Relaxed structures: amorphous SiO2/HfO2 with an oxide layer of 75% Rb and 25% Ba

Each slab has the added oxide between SiO2 below and HfO2 above. Learned potentials melted, quenched and relaxed it. DFT then relaxed only its middle, for up to 12 steps.

A slab (Ba2Hf24O101Rb6Si24), relaxed in r2SCAN:
157
Lattice="10.5 0 0 0 10.5 0 0 0 30" pbc="T T F"
O 2.559 4.74 5.485
O 4.433 6.752 5.499
O 5.259 4.156 5.555
O 10.474 4.151 5.822
Si 4.066 5.213 5.933
O 2.59 8.597 5.931
O 5.955 1.586 6.039
O 5.133 9.379 5.995
O 7.864 3.404 6.232
O 10.284 9.016 6.21
Si 4.122 8.143 6.338
Si 6.244 3.152 6.419
Si 1.242 4.993 6.436
O 0.971 6.608 6.468
O 7.634 10.082 6.496
Si 1.165 8.214 6.639
Si 6.064 0.06 6.653
Si 9.262 3.897 6.897
Si 8.955 9.348 7.135
O 3.843 5.244 7.532
O 9.126 5.378 7.539
O 8.441 7.936 7.709
O 4.256 7.725 7.936
O 5.896 3.523 7.965
O 1.379 4.453 7.988
O 9.848 2.943 8.111
O 5.434 0.229 8.153
O 1.408 8.662 8.172
O 6.817 6.023 8.312
O 9.446 10.3 8.349
Si 8.358 6.497 8.389
Si 3.867 6.323 8.726
Si 6.134 4.733 9.026
Si 0.545 3.571 9.086
O 2.494 6.593 9.464
Si 1.615 7.948 9.649
Si 5.774 0.083 9.721
O 4.912 5.58 9.729
Si 8.734 0.289 9.793
O 7.303 9.966 9.885
O 1.685 2.863 9.993
O 10.341 4.652 10.002
O 8.608 6.525 10.005
O 8.196 1.83 10.094
O 5.651 1.624 10.173
O 6.98 4.082 10.217
O 0.378 7.306 10.504
O 2.334 9.041 10.556
O 4.839 9.679 10.634
Si 6.859 2.528 10.723
Si 9.971 5.989 10.766
O 9.777 0.078 11.002
Si 2.444 3.111 11.452
O 3.937 3.77 11.548
Si 3.646 8.956 11.524
Ba 6.484 7.019 11.866
O 4.163 7.536 11.924
O 2.673 1.618 11.973
O 9.89 2.492 12.225
O 6.362 2.733 12.258
O 9.72 5.394 12.254
O 1.48 4.027 12.389
Si 9.855 0.826 12.503
Si 5.071 3.737 12.758
Si 10.41 3.934 12.882
O 3.255 9.782 12.87
O 5.799 5.091 13.135
O 0.774 0.333 13.17
Si 2.367 0.599 13.168
O 8.673 0.436 13.46
O 4.415 3.115 14.099
O 10.114 3.945 14.418
Ba 7.694 2.534 14.538
O 2.794 1.122 14.63
O 5.421 0.934 15.188
Si 4.171 1.899 15.238
Rb 4.487 8.953 15.727
Rb 1.764 4.836 16.025
Rb 8.881 5.901 16.071
Rb 5.377 5.096 16.213
Rb 0.773 10.49 16.322
Rb 7.633 10.222 16.427
O 3.657 2.601 16.588
O 6.877 7.63 16.692
O 7.23 3.105 16.769
O 0.014 7.951 16.76
O 5.442 1.272 18.544
O 8.946 1.329 18.549
O 1.769 3.77 18.514
O 9.129 3.95 18.533
O 2.079 9.03 18.509
O 1.774 1.276 18.588
Hf 7.112 2.695 18.638
O 5.291 3.774 18.565
O 5.158 6.44 18.631
O 2.01 6.472 18.558
Hf 6.87 7.63 18.614
Hf 0.316 7.717 18.607
O 5.157 8.99 18.552
O 8.842 6.794 18.699
Hf 3.621 2.558 18.756
Hf 0.124 2.673 19.089
Hf 3.596 7.828 19.173
O 7.382 9.382 19.558
O 10.431 9.38 19.763
Hf 5.394 10.461 20.031
Hf 1.867 5.127 20.14
Hf 5.355 5.076 20.148
Hf 8.891 5.285 20.1
Hf 1.868 10.413 20.058
Hf 8.846 0.095 20.154
O 7.179 4.062 20.188
O 3.564 3.958 20.308
O 3.636 1.26 20.434
O 0.191 6.529 20.524
O 7.026 6.54 20.544
O 3.606 9.274 20.546
O 7.096 1.243 20.59
O 0.138 1.281 20.626
O 0.145 4.001 20.552
O 3.58 6.476 20.666
O 1.865 0.115 22.248
O 5.363 0.116 22.248
O 8.866 0.115 22.249
O 1.863 5.366 22.247
O 5.364 5.366 22.247
O 8.866 5.366 22.245
O 1.865 2.64 22.44
O 5.364 2.641 22.442
O 8.862 2.641 22.44
O 1.863 7.892 22.439
O 5.364 7.892 22.442
O 8.864 7.892 22.44
Hf 0.113 1.526 22.73
Hf 3.614 1.526 22.731
Hf 7.113 1.526 22.731
Hf 0.113 6.776 22.729
Hf 3.613 6.777 22.729
Hf 7.113 6.777 22.729
Hf 1.865 4.112 23.829
Hf 5.364 4.113 23.83
Hf 8.864 4.113 23.83
Hf 1.864 9.362 23.831
Hf 5.365 9.363 23.832
Hf 8.865 9.362 23.832
O 0.115 0.157 24.205
O 3.614 0.156 24.206
O 7.114 0.155 24.205
O 0.113 5.407 24.203
O 3.613 5.406 24.203
O 7.116 5.406 24.203
O 0.113 2.965 24.253
O 3.614 2.965 24.256
O 7.113 2.964 24.258
O 0.114 8.214 24.255
O 3.613 8.214 24.255
O 7.114 8.214 24.257

A slab (Ba2Hf24O101Rb6Si24), relaxed in r2SCAN:
157
Lattice="10.5 0 0 0 10.5 0 0 0 29" pbc="T T F"
O 8.712 0.802 5.03
O 0.924 1.578 5.145
O 3.571 0.845 5.197
O 3.072 6.178 5.186
O 9.361 3.34 5.272
O 2.744 3.464 5.286
O 6.132 10.405 5.428
O 8.337 8.736 5.471
Si 9.87 1.815 5.609
O 0.664 5.128 5.593
Si 2.43 1.911 5.714
O 8.807 6.131 5.681
O 4.128 8.732 5.656
Si 2.249 4.91 5.834
Si 7.721 10.218 5.773
Si 9.651 4.77 6.016
Si 4.583 10.281 5.955
Si 3.612 7.319 6.242
Si 8.448 7.494 6.512
O 4.711 6.505 7.12
O 9.931 1.533 7.213
O 7.008 7.413 7.206
O 2.51 1.845 7.341
O 2.352 7.602 7.252
O 7.852 10.403 7.386
O 2.392 4.998 7.459
O 4.439 0.126 7.558
O 9.295 4.494 7.588
O 9.434 7.773 7.79
O 7.606 2.42 7.882
O 6.715 4.896 7.97
Si 6.062 6.389 7.98
Si 8.604 1.15 8.067
Si 7.96 3.932 8.341
Si 2.115 6.365 8.29
Si 3.667 1.329 8.359
O 4.771 2.489 8.736
O 0.611 6.213 8.87
Si 10.102 7.426 9.184
O 9.216 0.84 9.504
O 5.873 6.954 9.482
O 0.532 8.705 9.524
O 3.009 6.478 9.636
O 3.062 0.784 9.762
Rb 6.173 9.74 9.911
O 8.197 3.881 9.963
Si 5.057 3.028 10.257
O 5.367 4.596 10.337
O 8.935 7.113 10.255
O 1.07 2.312 10.557
Si 10.233 1.385 10.695
O 6.39 2.189 10.76
Si 5.685 6.073 10.858
Si 1.025 9.107 11.014
Si 2.553 1.697 11.123
O 3.698 2.885 11.094
Si 2.918 6.966 11.198
O 2.572 8.582 11.182
O 0.441 0.071 11.28
Si 7.769 3.027 11.352
O 9.09 2.054 11.63
O 7.051 6.1 11.668
O 4.475 6.765 11.695
Si 8.602 6.569 11.779
O 0.193 8.215 12.009
O 1.913 6.153 12.143
O 9.763 5.517 12.196
O 2.616 1.034 12.536
O 7.326 3.578 12.744
O 8.476 7.674 12.964
Si 0.623 5.713 13.156
Si 9.941 8.323 13.456
Rb 5.835 1.199 13.616
O 1.023 4.494 14.041
O 9.732 9.735 14.047
Rb 0.122 1.77 14.119
O 0.263 7.038 14.131
Ba 7.127 4.333 15.387
Rb 3.335 3.871 15.47
Rb 2.958 0.484 15.622
Ba 2.679 7.269 15.783
O 5.589 2.269 15.989
Rb 8.031 9.059 16.012
O 5.25 5.768 16.093
O 1.15 9.138 16.22
O 6.728 4.043 17.83
O 6.766 0.249 17.865
O 9.548 0.484 17.912
O 1.547 0.759 17.883
O 1.457 3.948 17.901
O 1.54 7.117 17.894
O 9.529 7.439 17.945
O 4.147 7.635 17.948
O 6.697 7.604 17.924
O 4.247 0.387 17.968
Hf 5.552 2.185 18.011
O 4.217 3.912 18.001
O 9.45 3.961 17.965
Hf 0.387 9.262 17.996
Hf 5.477 5.763 18.105
Hf 0.276 2.249 18.45
Hf 0.25 5.643 18.456
Hf 5.522 9.226 18.508
Hf 8.15 0.414 19.456
Hf 2.877 0.53 19.485
O 7.002 2.186 19.508
Hf 2.894 3.943 19.507
Hf 8.019 3.982 19.457
Hf 2.832 7.415 19.511
Hf 8.133 7.5 19.478
O 1.769 9.216 19.458
O 6.978 5.754 19.618
O 4.23 2.181 19.89
O 1.681 2.263 19.882
O 1.665 5.641 19.877
O 4.21 5.753 19.851
O 6.958 9.217 19.906
O 9.488 9.227 19.895
O 9.471 2.191 19.97
O 9.458 5.719 19.973
O 4.194 9.224 20.022
O 3.068 0.468 21.624
O 8.32 0.463 21.623
O 3.069 3.956 21.615
O 8.323 3.974 21.615
O 3.074 7.445 21.621
O 8.326 7.473 21.613
O 0.347 0.464 21.829
O 5.593 0.466 21.819
O 0.345 3.967 21.817
O 5.598 3.965 21.803
O 0.353 7.468 21.814
O 5.599 7.461 21.804
Hf 4.477 2.216 22.105
Hf 9.734 2.217 22.107
Hf 4.478 5.711 22.099
Hf 9.733 5.72 22.1
Hf 4.485 9.211 22.102
Hf 9.733 9.214 22.112
Hf 1.818 0.463 23.213
Hf 7.065 0.467 23.203
Hf 1.817 3.963 23.204
Hf 7.062 3.969 23.195
Hf 1.817 7.459 23.206
Hf 7.067 7.465 23.195
O 0.666 2.217 23.637
O 3.107 2.216 23.581
O 5.915 2.222 23.628
O 8.353 2.223 23.569
O 0.664 5.717 23.633
O 3.107 5.702 23.575
O 5.912 5.716 23.625
O 8.354 5.724 23.566
O 0.669 9.209 23.643
O 3.109 9.207 23.569
O 5.918 9.213 23.627
O 8.357 9.216 23.579

A slab (Ba2Hf24O101Rb6Si24), relaxed in r2SCAN:
157
Lattice="10.5 0 0 0 10.5 0 0 0 30" pbc="T T F"
O 4.519 5.859 5.436
O 4.384 8.617 5.538
O 6.736 7.377 5.575
O 4.951 3.143 5.771
O 8.844 5.83 5.913
O 5.227 0.574 5.973
Si 5.155 7.275 5.959
O 8.979 3.137 6.112
O 2.621 10.382 6.225
O 0.638 4.596 6.37
Si 4.517 4.554 6.427
Si 4.161 9.939 6.444
Si 8.043 7.101 6.51
O 8.569 0.456 6.618
Si 9.541 4.578 6.629
O 9.036 8.365 6.572
O 1.422 2.11 6.68
Si 5.426 1.963 6.787
Si 8.461 1.982 7.134
O 3.075 4.313 7.12
Si 1.624 3.633 7.234
Si 1.598 0.597 7.26
O 6.899 2.22 7.353
Si 9.264 9.726 7.408
O 5.689 4.797 7.534
O 0.322 10.137 7.453
O 5.017 7.252 7.585
O 7.51 6.721 8.007
O 4.508 1.939 8.141
O 4.37 9.854 8.084
O 9.303 4.631 8.262
Si 6.006 6.187 8.306
O 9.339 2.092 8.515
O 2.257 0.732 8.739
O 1.1 3.578 8.787
Si 3.866 0.668 8.925
O 8.564 9.489 8.876
Si 10.008 3.449 9.147
O 5.83 5.77 9.802
Rb 0.962 6.648 9.86
O 4.212 0.539 10.503
Si 8.875 9.775 10.475
O 10.469 9.463 10.566
O 9.84 3.765 10.678
O 8.611 0.746 11.13
Si 5.852 6.23 11.317
O 5.13 7.689 11.386
O 8.102 8.724 11.436
O 2.527 5.907 11.702
O 2.107 10.098 11.839
O 7.357 6.333 11.884
Si 3.536 0.293 12
Si 0.636 9.493 12.064
Rb 6.247 2.608 12.235
Si 10.4 3.751 12.232
O 5.073 5.137 12.185
O 1.394 3.166 12.282
O 0.658 7.945 12.508
O 3.535 1.739 12.71
O 10.261 5.295 12.715
Si 7.764 7.715 12.671
Si 8.979 1.03 12.787
Si 3.571 5.583 12.791
O 9.423 2.633 12.9
Si 4.92 8.189 12.932
O 4.401 9.727 12.894
O 10.28 0.006 13
Si 2.473 2.816 13.485
Si 0.02 6.757 13.491
O 6.45 8.189 13.539
O 7.761 0.824 13.73
O 3.312 4.245 13.715
O 4.048 7.006 13.663
O 8.962 7.363 13.666
O 1.91 2.226 14.807
O 0.735 6.656 14.864
Rb 1.88 10.147 16.049
Rb 5.95 0.347 16.205
Rb 2.318 4.883 16.245
Rb 9.662 1.911 16.458
Ba 5.455 7.141 16.774
Ba 9.428 6.681 16.888
O 3.934 8.997 17.116
O 7.351 8.63 17.181
O 0.024 4.326 17.28
O 8.385 5.464 18.79
O 5.448 5.185 18.901
O 1.91 10.439 18.899
O 5.622 10.404 18.883
O 9.2 10.48 18.881
O 2.139 2.679 18.985
O 5.535 2.682 19.049
O 2.244 5.169 18.956
O 1.905 7.923 18.994
O 8.954 2.825 19.076
Hf 0.426 3.921 19.131
O 5.505 7.896 19.087
O 9.23 7.948 19.073
Hf 3.776 9.211 19.11
Hf 7.337 9.167 19.131
Hf 3.816 3.948 19.528
Hf 7.197 3.982 19.492
Hf 0.312 9.255 19.542
O 0.176 5.455 20.421
Hf 5.587 1.204 20.499
Hf 2.043 1.291 20.523
Hf 9.053 1.335 20.518
Hf 8.919 6.532 20.518
Hf 2.029 6.57 20.496
O 3.792 0.172 20.617
Hf 5.49 6.552 20.579
O 7.362 0.156 20.667
O 0.297 0.158 20.937
O 0.322 2.661 20.93
O 3.803 5.372 20.921
O 3.73 7.907 20.907
O 7.297 7.905 20.893
O 3.775 2.644 21.042
O 7.273 2.638 21.036
O 7.18 5.331 20.971
O 0.317 7.891 21.058
O 2.036 1.499 22.677
O 5.528 1.497 22.678
O 9.023 1.497 22.679
O 2.032 6.756 22.652
O 5.525 6.751 22.656
O 9.024 6.752 22.653
O 2.035 9.283 22.85
O 2.032 4.026 22.862
O 5.528 4.024 22.872
O 9.028 4.023 22.867
O 5.537 9.28 22.853
O 9.032 9.281 22.851
Hf 0.283 8.166 23.13
Hf 3.784 8.163 23.132
Hf 7.283 8.162 23.134
Hf 0.281 2.911 23.159
Hf 3.779 2.908 23.164
Hf 7.277 2.91 23.165
Hf 2.031 5.504 24.241
Hf 5.528 5.504 24.248
Hf 9.03 5.504 24.243
Hf 2.035 0.242 24.254
Hf 5.535 0.242 24.257
Hf 9.033 0.241 24.256
O 0.282 1.537 24.629
O 3.782 1.536 24.638
O 7.277 1.538 24.64
O 0.279 6.796 24.602
O 3.777 6.796 24.609
O 7.277 6.796 24.611
O 0.282 4.356 24.677
O 3.776 4.354 24.684
O 7.28 4.356 24.683
O 0.284 9.593 24.668
O 3.786 9.592 24.668
O 7.287 9.593 24.673

A slab (Ba2Hf24O101Rb6Si24), relaxed in r2SCAN:
157
Lattice="10.5 0 0 0 10.5 0 0 0 29" pbc="T T F"
O 7.79 6.24 5.018
O 10.41 6.859 5.008
O 4.939 6.402 5.069
O 6.233 4.165 5.243
O 9.533 4.225 5.348
O 2.525 7.428 5.393
O 0.733 9.463 5.379
O 2.498 0.951 5.558
O 7.831 2.153 5.639
Si 6.339 5.727 5.573
Si 9.263 5.832 5.6
O 10.414 1.648 5.664
Si 0.988 7.881 5.728
O 5.089 1.95 5.802
Si 1.001 0.464 6.006
Si 6.422 2.822 6.11
Si 9.294 2.764 6.074
Si 3.802 6.824 6.185
Si 3.625 1.691 6.469
O 2.949 3.075 6.956
O 4.55 7.909 7.15
O 3.467 5.588 7.218
O 6.349 5.993 7.179
O 9.305 6.053 7.224
O 0.857 7.606 7.33
O 0.977 0.293 7.611
O 1.061 4.887 7.567
O 3.947 0.714 7.703
O 9.174 3.035 7.697
O 6.599 3.22 7.697
O 7.126 8.416 7.654
Si 2.572 4.368 7.83
Si 5.906 7.375 7.885
Si 0.24 6.236 7.96
O 9.079 9.995 8.343
O 6.504 0.295 8.448
Si 7.905 3.385 8.674
Si 7.565 9.588 8.673
Si 4.96 0.481 8.941
Si 0.036 10.451 8.864
O 2.715 4.023 9.407
O 8.243 4.82 9.405
O 5.699 7.162 9.484
O 0.322 6.424 9.553
O 10.32 1.258 9.813
O 0.685 9.258 9.768
O 4.412 9.703 9.827
O 7.657 2.399 9.923
O 4.635 1.502 10.141
O 7.394 9.072 10.217
O 2.234 0.937 10.441
Si 6.454 7.826 10.777
Si 3.63 0.205 10.944
Si 8.311 5.304 10.948
Si 2.421 3.867 10.979
Si 0.801 1.363 11.098
Si 0.588 6.263 11.129
O 7.61 6.71 11.189
Si 1.233 9.204 11.298
Si 7.665 2.547 11.544
O 1.174 2.915 11.522
O 1.91 5.367 11.498
O 9.789 5.444 11.646
O 2.792 9.303 11.633
O 3.772 3.51 11.806
O 7.54 4.199 11.85
O 0.694 7.731 11.856
O 0.502 0.009 12.057
O 5.718 8.083 12.148
O 8.921 1.907 12.229
O 6.263 2.051 12.192
O 3.994 0.84 12.465
Si 4.706 2.31 12.599
Rb 8.257 9.894 12.778
Ba 5.594 5.659 13.393
O 4.697 2.923 14.072
Rb 4.152 9.158 14.165
Rb 9.147 3.815 14.274
Ba 2.288 3.999 14.438
O 0.734 2.167 15.003
Rb 0.676 8.18 15.036
O 7.221 5.631 15.219
O 3.757 6.271 15.157
O 0.547 5.469 15.498
Rb 6.17 2.33 16.285
Hf 0.539 1.621 16.778
O 1.183 10.228 16.848
O 9.216 7.118 16.885
Hf 7.421 6.293 16.986
Hf 4.019 6.475 17.052
O 5.811 7.649 17.145
Hf 0.199 5.587 17.346
O 9.017 1.834 17.356
O 5.504 4.976 17.477
O 2.43 1.803 17.687
O 3.183 8.262 17.687
O 0.524 3.546 17.813
O 2.146 5.968 17.894
O 8.755 4.891 18.083
O 4.864 10.266 18.18
Hf 2.663 10.201 18.303
Rb 9.205 9.495 18.492
O 5.798 2.513 18.926
Hf 9.271 2.906 19.019
Hf 5.471 8.277 19.135
O 7.249 6.967 19.247
O 4.372 6.478 19.328
Hf 5.385 4.506 19.386
O 0.088 6.764 19.366
O 1.26 9.174 19.36
O 0.209 1.594 19.473
Hf 1.933 2.674 19.453
Hf 2.147 7.434 19.477
Hf 5.249 0.868 19.79
O 3.265 1.093 19.891
Hf 8.843 5.982 19.911
O 3.534 3.929 20.005
O 6.706 9.692 19.995
O 10.419 4.212 20.128
O 7.34 4.293 20.091
O 3.709 8.953 20.081
O 1.859 2.593 21.665
O 5.357 2.592 21.665
O 8.858 2.592 21.667
O 1.856 7.842 21.667
O 5.358 7.842 21.669
O 8.858 7.842 21.669
O 1.861 5.118 21.859
O 5.358 5.117 21.862
O 8.859 5.116 21.865
O 1.859 10.368 21.861
O 5.361 10.367 21.861
O 8.858 10.366 21.866
Hf 0.11 4.004 22.15
Hf 3.609 4.003 22.15
Hf 7.107 4.004 22.15
Hf 0.109 9.253 22.153
Hf 3.609 9.254 22.15
Hf 7.108 9.253 22.155
Hf 1.86 1.34 23.248
Hf 5.359 1.338 23.249
Hf 1.86 6.588 23.249
Hf 8.859 1.339 23.25
Hf 5.358 6.588 23.251
Hf 8.86 6.588 23.251
O 0.109 2.63 23.62
O 3.608 2.631 23.622
O 7.105 2.63 23.621
O 0.109 7.878 23.623
O 3.605 7.881 23.62
O 7.108 7.881 23.626
O 0.109 0.191 23.676
O 3.61 0.191 23.675
O 7.108 0.191 23.68
O 0.112 5.438 23.674
O 3.61 5.441 23.678
O 7.107 5.441 23.675

A slab (Ba2Hf24O101Rb6Si24), relaxed in r2SCAN:
157
Lattice="10.5 0 0 0 10.5 0 0 0 29" pbc="T T F"
O 7.074 5.351 5.045
O 8.519 3.264 5.116
O 4.987 6.878 5.205
O 9.658 9.838 5.236
O 0.181 1.954 5.384
O 0.359 4.674 5.396
O 10.15 7.222 5.407
O 5.812 2.971 5.483
O 3.707 4.437 5.519
O 2.232 6.563 5.475
O 7.643 7.976 5.485
Si 7.146 3.866 5.713
Si 6.57 6.749 5.695
Si 9.993 3.36 5.807
Si 3.713 6.039 5.867
Si 9.18 8.419 5.912
Si 0.029 0.477 6.036
Si 0.732 6.16 5.976
O 3.584 1.677 6.128
Si 4.358 3.107 6.217
O 1.559 10.446 6.244
Si 2.772 0.63 7.086
O 7.267 3.893 7.338
O 6.54 6.491 7.284
O 9.819 3.483 7.419
O 9.779 0.637 7.48
O 3.912 6.239 7.471
O 9.44 8.628 7.531
O 0.684 6.24 7.606
O 3.672 9.899 7.688
O 4.418 3.445 7.787
O 6.089 0.302 8.234
O 2.139 1.494 8.315
Si 8.556 4.02 8.293
Si 5.299 6.483 8.295
O 8.817 5.601 8.616
Si 9.726 9.904 8.557
Si 4.946 9.662 8.689
O 5.208 8.057 8.846
Si 10.362 6.056 8.984
O 0.755 9.936 9.197
Si 4.562 3.828 9.317
O 5.388 5.279 9.393
Si 1.197 0.973 9.602
Si 6.025 1.065 9.729
O 8.345 3.341 9.711
O 8.756 9.552 9.789
O 10.208 1.596 9.932
O 5.396 2.568 9.931
O 0.731 5.05 9.921
O 10.209 7.395 9.867
O 3.19 4.081 10.095
O 4.923 10.38 10.209
O 7.464 1.096 10.414
Si 8.789 2.075 10.662
Si 9.074 8.223 10.671
O 2.113 1.02 10.924
Si 1.891 4.572 10.958
O 7.718 7.497 11.183
O 1.305 3.32 11.779
Rb 6.642 4.711 11.903
Rb 1.936 8.723 11.941
O 2.319 5.735 12.011
O 8.86 2.406 12.179
O 9.659 8.459 12.192
Si 1.913 1.891 12.36
Si 8.238 7.668 12.83
O 3.45 2.206 12.866
O 0.972 1.128 13.343
O 8.404 6.222 13.42
Rb 5.411 10.482 13.392
O 7.489 8.784 13.637
Si 2.545 5.548 13.692
O 5.931 2.867 13.831
O 3.942 4.637 13.827
Si 4.32 3.026 14.011
Ba 9.485 4.016 13.978
O 2.795 7.041 14.293
O 1.347 4.777 14.352
Ba 9.372 10.48 14.556
Rb 5.782 7.382 15.199
O 4.188 2.413 15.49
O 7.204 0.6 15.736
O 3.8 9.459 15.771
Hf 6.333 2.353 15.932
Hf 2.303 8.167 16.018
O 0.753 9.306 15.962
O 7.859 3.72 16.058
Rb 0.36 4.579 16.897
Rb 3.641 4.688 16.975
O 1.932 6.643 17.225
O 5.809 3.479 17.539
O 5.931 6.193 17.529
O 2.108 0.97 17.593
O 5.655 1.042 17.592
O 9.377 0.988 17.619
O 8.909 6.114 17.552
O 9.034 8.986 17.562
Hf 3.918 10.367 17.594
Hf 7.386 4.842 17.814
Hf 0.355 10.037 17.918
O 5.471 8.999 17.999
Hf 7.358 10.045 18.013
O 2.554 8.93 18.07
O 0.484 3.165 19.035
Hf 9.143 7.354 19.086
Hf 5.573 2.307 19.209
O 3.78 3.235 19.242
O 7.683 3.315 19.172
Hf 1.967 7.214 19.186
Hf 5.76 7.299 19.166
Hf 2.154 2.095 19.273
Hf 9.308 2.122 19.26
O 0.35 8.531 19.251
O 7.45 8.512 19.403
O 3.962 0.695 19.61
O 7.424 0.764 19.611
O 3.882 6.492 19.582
O 0.446 0.678 19.712
O 0.397 6.048 19.657
O 7.366 5.975 19.671
O 2.163 1.923 21.318
O 5.668 1.919 21.318
O 9.165 1.922 21.321
O 2.162 7.173 21.32
O 5.667 7.17 21.315
O 9.168 7.171 21.315
O 2.166 4.644 21.515
O 5.666 4.642 21.508
O 9.167 4.643 21.517
O 2.165 9.895 21.517
O 5.667 9.892 21.511
O 9.165 9.894 21.512
Hf 0.414 0.509 21.804
Hf 3.917 0.507 21.8
Hf 7.416 0.509 21.802
Hf 0.416 5.759 21.803
Hf 3.916 5.758 21.799
Hf 7.417 5.757 21.798
Hf 2.166 3.171 22.904
Hf 5.666 3.172 22.901
Hf 9.165 3.171 22.907
Hf 2.165 8.422 22.905
Hf 5.666 8.42 22.901
Hf 9.165 8.421 22.901
O 0.415 1.877 23.279
O 3.915 1.875 23.273
O 7.416 1.877 23.277
O 0.416 4.319 23.331
O 3.917 4.317 23.326
O 7.412 4.319 23.328
O 0.414 7.126 23.278
O 3.918 7.124 23.274
O 7.417 7.126 23.271
O 0.413 9.569 23.329
O 3.917 9.566 23.328
O 7.415 9.568 23.328

A slab (Ba2Hf24O101Rb6Si24), relaxed in r2SCAN:
157
Lattice="10.5 0 0 0 10.5 0 0 0 29" pbc="T T F"
O 1.726 0.815 5.036
O 8.563 4.352 5.09
O 4.494 1.259 5.235
O 8.873 7.211 5.169
O 9.904 9.843 5.157
O 7.326 1.817 5.36
O 9.898 2.016 5.394
O 2.766 3.223 5.417
O 5.592 3.574 5.641
Si 0.227 0.651 5.698
Si 2.967 1.622 5.728
Si 8.208 5.837 5.746
O 6.58 5.995 5.698
Si 8.563 2.838 5.775
Si 5.797 2.002 5.903
O 1.761 5.754 5.922
Si 9.53 8.482 5.985
Si 2.728 4.519 6.371
Si 5.654 4.928 6.507
O 0.451 7.987 6.539
O 4.114 5.325 6.632
Si 1.43 6.865 7.073
O 8.553 8.902 7.198
O 0.432 0.506 7.314
O 2.876 1.287 7.322
O 8.64 5.703 7.316
O 8.455 3.114 7.389
O 5.712 1.647 7.474
O 2.737 7.598 7.703
O 2.188 3.916 7.786
O 6.353 4.644 7.953
Si 7.969 4.474 8.163
Si 1.719 0.686 8.297
O 0.811 6.047 8.325
O 6.681 10.021 8.616
Si 8.082 9.222 8.696
Si 6.282 1.127 8.92
O 2.302 9.816 8.863
Si 1.658 4.837 9.019
O 7.239 7.727 9.081
Si 3.031 8.402 9.065
O 4.624 8.539 9.376
O 1.897 1.641 9.575
O 7.66 1.645 9.648
O 2.995 5.563 9.583
O 8.367 4.48 9.693
O 5.206 1.682 10.043
O 8.979 9.403 9.998
O 0.845 3.946 10.094
Si 5.94 7.814 10.051
O 10.116 1.467 10.305
O 2.362 8.008 10.464
Si 0.928 2.395 10.649
O 5.309 6.405 10.641
Si 8.655 1.534 10.941
Si 3.932 5.526 10.889
O 4.086 3.944 11.166
Si 8.021 4.259 11.258
O 6.572 8.769 11.272
Si 5.204 2.76 11.357
O 6.489 3.782 11.434
O 0.427 6.691 11.545
Si 8.154 9.221 11.456
O 8.761 2.913 11.815
Ba 3.029 0.157 11.911
O 8.227 0.291 11.929
Si 1.891 7.344 11.877
O 8.467 5.586 12.029
O 1.459 2.16 12.111
O 3.053 6.161 12.118
O 8.907 8.175 12.392
O 4.873 1.903 12.639
Si 9.621 6.664 12.557
O 1.969 8.462 12.997
Rb 2.736 3.811 14.001
O 10.115 6.342 13.996
Rb 6.426 3.711 14.866
Rb 10.326 0.596 15.403
Rb 9.973 4.038 15.381
Ba 1.231 7.561 15.531
Rb 4.897 0.565 15.674
Rb 5.183 7.058 15.688
O 2.477 1.998 15.96
O 7.997 1.994 16.025
O 7.779 5.635 16.022
O 2.739 5.631 16.184
O 3.219 8.985 16.412
O 6.499 3.853 17.847
O 9.318 7.531 17.766
O 6.577 0.153 17.919
O 9.109 0.219 17.876
O 1.215 0.275 17.877
Hf 2.33 2.086 17.854
Hf 7.879 2.07 17.913
O 1.13 3.829 17.864
O 9.027 3.821 17.897
Hf 7.951 5.615 17.88
O 6.687 7.455 17.959
Hf 2.528 5.356 18.093
O 1.662 7.354 18.117
Hf 2.642 9.308 18.218
O 3.763 0.698 18.435
Hf 8.065 9.063 18.372
O 3.649 3.519 18.523
O 4.306 5.893 18.903
Hf 5.365 3.974 19.425
O 4.244 8.878 19.37
Hf 5.377 0.211 19.479
Hf 10.452 0.373 19.513
Hf 10.364 3.824 19.481
O 9.403 5.667 19.546
Hf 0.093 7.329 19.47
Hf 5.501 7.324 19.549
O 9.238 2.049 19.637
O 6.248 2.087 19.839
O 1.308 2.055 19.904
O 1.402 5.525 19.946
O 9.369 9.055 19.855
O 6.635 5.57 19.958
O 6.708 9.097 20.004
O 1.384 9.151 19.976
O 0.19 0.328 21.614
O 5.439 0.329 21.62
O 0.193 3.829 21.613
O 5.442 3.829 21.619
O 0.191 7.33 21.614
O 5.44 7.331 21.619
O 2.718 0.33 21.814
O 7.967 0.33 21.817
O 2.721 3.829 21.813
O 7.97 3.83 21.816
O 2.719 7.329 21.813
O 7.968 7.332 21.817
Hf 1.607 2.08 22.097
Hf 6.856 2.081 22.105
Hf 1.608 5.578 22.098
Hf 6.858 5.58 22.103
Hf 1.606 9.079 22.098
Hf 6.854 9.081 22.106
Hf 4.19 0.329 23.204
Hf 9.443 0.329 23.201
Hf 4.193 3.828 23.203
Hf 9.445 3.829 23.201
Hf 4.191 7.328 23.203
Hf 9.444 7.33 23.201
O 0.238 2.08 23.569
O 3.046 2.08 23.626
O 5.487 2.079 23.576
O 8.298 2.08 23.629
O 0.239 5.577 23.569
O 3.047 5.579 23.627
O 5.488 5.579 23.573
O 8.3 5.582 23.628
O 0.238 9.08 23.572
O 3.046 9.079 23.625
O 5.486 9.079 23.578
O 8.299 9.082 23.63
